Relaxed surfaces of RhFe3Y2Ge4 (P-4m2)

Miller indices refer to the conventional cell with roughly a = 4.0 Å, c = 10.4 Å. A slab's termination, or an adsorbate's site, needn't be the most stable one. Unless it was free, the lattice is the bulk crystal's, which may come from another functional.

A (001) slab (6 Fe, 8 Ge, 2 Rh and 4 Y atoms, net moment 16.6 μB), relaxed in r2SCAN with the first 10 atoms held:
20
Lattice="3.9704 0 0 0 3.9704 0 0 0 35.616" pbc="T T F"
Ge 1.985 0 13.05
Fe 0 0 14.5
Fe 1.985 1.985 14.5
Ge 0 1.985 15.951
Y 1.985 0 17.18
Ge 0 1.985 18.436
Rh 0 0 19.893
Fe 1.985 1.985 19.893
Ge 1.985 0 21.35
Y 0 1.985 22.606
Ge 0 1.985 7.776
Fe 1.985 1.985 9.118
Rh 0 0 9.19
Ge 1.985 0 10.562
Y 0 1.985 11.838
Ge 1.985 0 23.837
Fe 0 0 25.301
Fe 1.985 1.985 25.308
Ge 0 1.985 26.944
Y 1.985 0 27.627

A (001) slab (12 Fe, 16 Ge, 4 Rh and 8 Y atoms, net moment 32.5 μB), relaxed in r2SCAN with the first 22 atoms held:
40
Lattice="3.9704 0 0 0 7.9409 0 0 0 36.8722" pbc="T T F"
Y 0 1.985 13.009
Y 0 5.956 13.009
Ge 1.985 0 14.266
Ge 1.985 3.97 14.266
Rh 0 0 15.723
Fe 1.985 1.985 15.723
Rh 0 3.97 15.723
Fe 1.985 5.956 15.723
Ge 0 1.985 17.18
Ge 0 5.956 17.18
Y 1.985 0 18.436
Y 1.985 3.97 18.436
Ge 0 1.985 19.665
Ge 0 5.956 19.665
Fe 0 0 21.116
Fe 1.985 1.985 21.116
Fe 0 3.97 21.116
Fe 1.985 5.956 21.116
Ge 1.985 0 22.566
Ge 1.985 3.97 22.566
Y 0 1.985 23.796
Y 0 5.956 23.796
Y 1.985 0 8.01
Ge 0 1.984 8.805
Ge 0 5.957 8.805
Fe 1.985 1.989 10.32
Fe 0 3.97 10.282
Fe 1.985 5.952 10.32
Fe 0 0 10.404
Ge 1.985 0 11.793
Ge 1.985 3.97 11.766
Ge 1.985 3.97 25.048
Ge 1.985 0 25.084
Rh 0 3.97 26.449
Rh 0 0 26.492
Fe 1.985 1.978 26.525
Fe 1.985 5.963 26.525
Ge 0 1.94 28.024
Ge 0 6.001 28.024
Y 1.985 3.97 28.757

A (103) slab (15 Fe, 20 Ge, 5 Rh and 10 Y atoms, net moment 40.6 μB), relaxed in r2SCAN with the first 14 atoms held:
50
Lattice="3.9704 0 0 0 16.0692 0 0 0 27.2928" pbc="T T F"
Rh 0 7.24 11.648
Fe 1.985 15.275 11.648
Fe 1.985 5.768 12.98
Fe 0 13.803 12.98
Ge 1.985 3.319 13.233
Ge 0 11.358 13.238
Y 0 1.004 13.634
Y 1.985 9.061 13.659
Ge 0 6.746 14.06
Ge 1.985 14.777 14.055
Rh 0 4.297 14.313
Fe 1.985 12.331 14.313
Fe 1.985 2.825 15.645
Fe 0 10.86 15.645
Ge 0 0.976 7.847
Ge 1.985 9.02 7.895
Fe 1.985 11.466 8.078
Fe 0 3.317 8.196
Y 0 6.954 8.429
Y 1.985 15.004 8.405
Ge 1.985 4.638 8.531
Ge 0 12.74 8.487
Rh 0 10.182 8.971
Fe 1.985 2.058 9.054
Fe 0 0.728 10.33
Fe 1.985 8.719 10.329
Ge 1.985 6.264 10.574
Ge 0 14.306 10.559
Y 0 3.975 10.999
Y 1.985 12.035 10.981
Ge 1.985 1.639 11.439
Ge 0 9.685 11.369
Ge 1.985 0.367 15.905
Ge 0 8.427 15.86
Y 1.985 6.14 16.328
Y 0 14.121 16.358
Ge 0 3.857 16.732
Ge 1.985 11.863 16.746
Rh 0 1.404 16.911
Fe 1.985 9.384 16.938
Fe 0 8.005 18.254
Fe 1.985 16.012 18.307
Ge 0 5.451 18.767
Y 1.985 3.151 18.854
Y 0 11.163 18.907
Ge 1.985 13.354 18.916
Fe 1.985 6.747 19.18
Rh 0 14.667 19.192
Ge 0 1.035 19.4
Ge 1.985 9.098 19.415

A (105) slab (18 Fe, 24 Ge, 6 Rh and 12 Y atoms, net moment 47.2 μB), relaxed in r2SCAN with the first 27 atoms held:
60
Lattice="3.9704 0 0 0 22.5931 0 0 0 28.4125" pbc="T T F"
Ge 1.985 7.942 11.568
Ge 0 19.242 11.573
Fe 1.985 10.382 11.9
Fe 0 21.679 11.9
Rh 0 8.638 12.848
Fe 1.985 19.935 12.848
Ge 0 11.078 13.18
Ge 1.985 22.371 13.175
Y 0 2.11 13.307
Y 1.985 13.422 13.337
Ge 1.985 4.454 13.463
Ge 0 15.754 13.469
Fe 1.985 6.894 13.796
Fe 0 18.19 13.796
Rh 0 5.149 14.743
Fe 1.985 16.446 14.743
Ge 0 7.589 15.076
Ge 1.985 18.883 15.07
Y 1.985 9.933 15.232
Y 0 21.214 15.203
Ge 1.985 0.965 15.359
Ge 0 12.265 15.365
Fe 1.985 3.405 15.691
Fe 0 14.702 15.691
Rh 0 1.661 16.639
Fe 1.985 12.957 16.639
Ge 1.985 15.394 16.966
Ge 0 3.479 7.653
Y 1.985 1.451 7.899
Fe 0 5.649 8.578
Fe 1.985 4.234 9.103
Ge 1.985 6.861 9.193
Ge 0 0.083 9.534
Ge 1.985 11.28 9.619
Y 0 9.14 9.666
Y 1.985 20.572 9.891
Fe 0 2.622 10.031
Fe 1.985 13.605 10.402
Fe 1.985 0.836 10.946
Rh 0 12.143 10.957
Ge 0 14.764 11.083
Ge 1.985 3.254 11.319
Y 0 5.621 11.44
Y 1.985 16.993 11.613
Ge 0 4.103 17.016
Y 1.985 6.366 16.962
Y 0 17.673 17.151
Ge 1.985 20.072 17.25
Ge 0 8.624 17.441
Fe 0 11.216 17.561
Fe 1.985 22.54 17.6
Fe 1.985 9.782 18.175
Rh 0 20.811 18.414
Ge 0 0.631 18.8
Ge 1.985 12.011 18.942
Y 0 14.153 18.884
Ge 1.985 16.283 19.438
Fe 1.985 18.99 19.433
Rh 0 17.457 20.029
Ge 0 19.801 20.587

A (102) slab (12 Fe, 16 Ge, 4 Rh and 8 Y atoms, net moment 31.7 μB), relaxed in r2SCAN with the first 13 atoms held:
40
Lattice="3.9704 0 0 0 13.3939 0 0 0 28.0895" pbc="T T F"
Fe 1.985 0.812 12.446
Fe 1.985 7.509 12.446
Y 1.985 10.871 12.456
Ge 1.985 5.159 13.181
Ge 0 8.682 13.31
Y 0 2.97 14.035
Rh 0 6.332 14.045
Fe 0 13.029 14.045
Ge 0 10.684 14.784
Ge 1.985 0.803 14.905
Fe 1.985 5.155 15.643
Fe 1.985 11.852 15.643
Y 1.985 8.517 15.653
Fe 0 4.067 8.279
Ge 0 1.71 8.396
Ge 1.985 5.356 8.504
Y 1.985 13.251 9.34
Fe 1.985 2.972 9.383
Fe 1.985 9.79 9.687
Ge 0 11.083 9.891
Ge 1.985 7.398 9.962
Fe 0 2.015 10.868
Y 0 5.321 10.864
Rh 0 8.667 10.855
Ge 0 13.021 11.592
Ge 1.985 3.138 11.784
Ge 1.985 2.796 16.395
Ge 0 6.376 16.52
Rh 0 4.007 17.17
Fe 0 10.671 17.242
Y 0 0.671 17.27
Ge 1.985 12.004 18.048
Ge 0 8.306 18.299
Fe 1.985 9.648 18.443
Y 1.985 6.081 18.739
Fe 1.985 2.83 18.837
Ge 0 4.113 19.699
Rh 0 1.674 19.937
Ge 1.985 0.302 20.085
Y 0 11.561 20.106
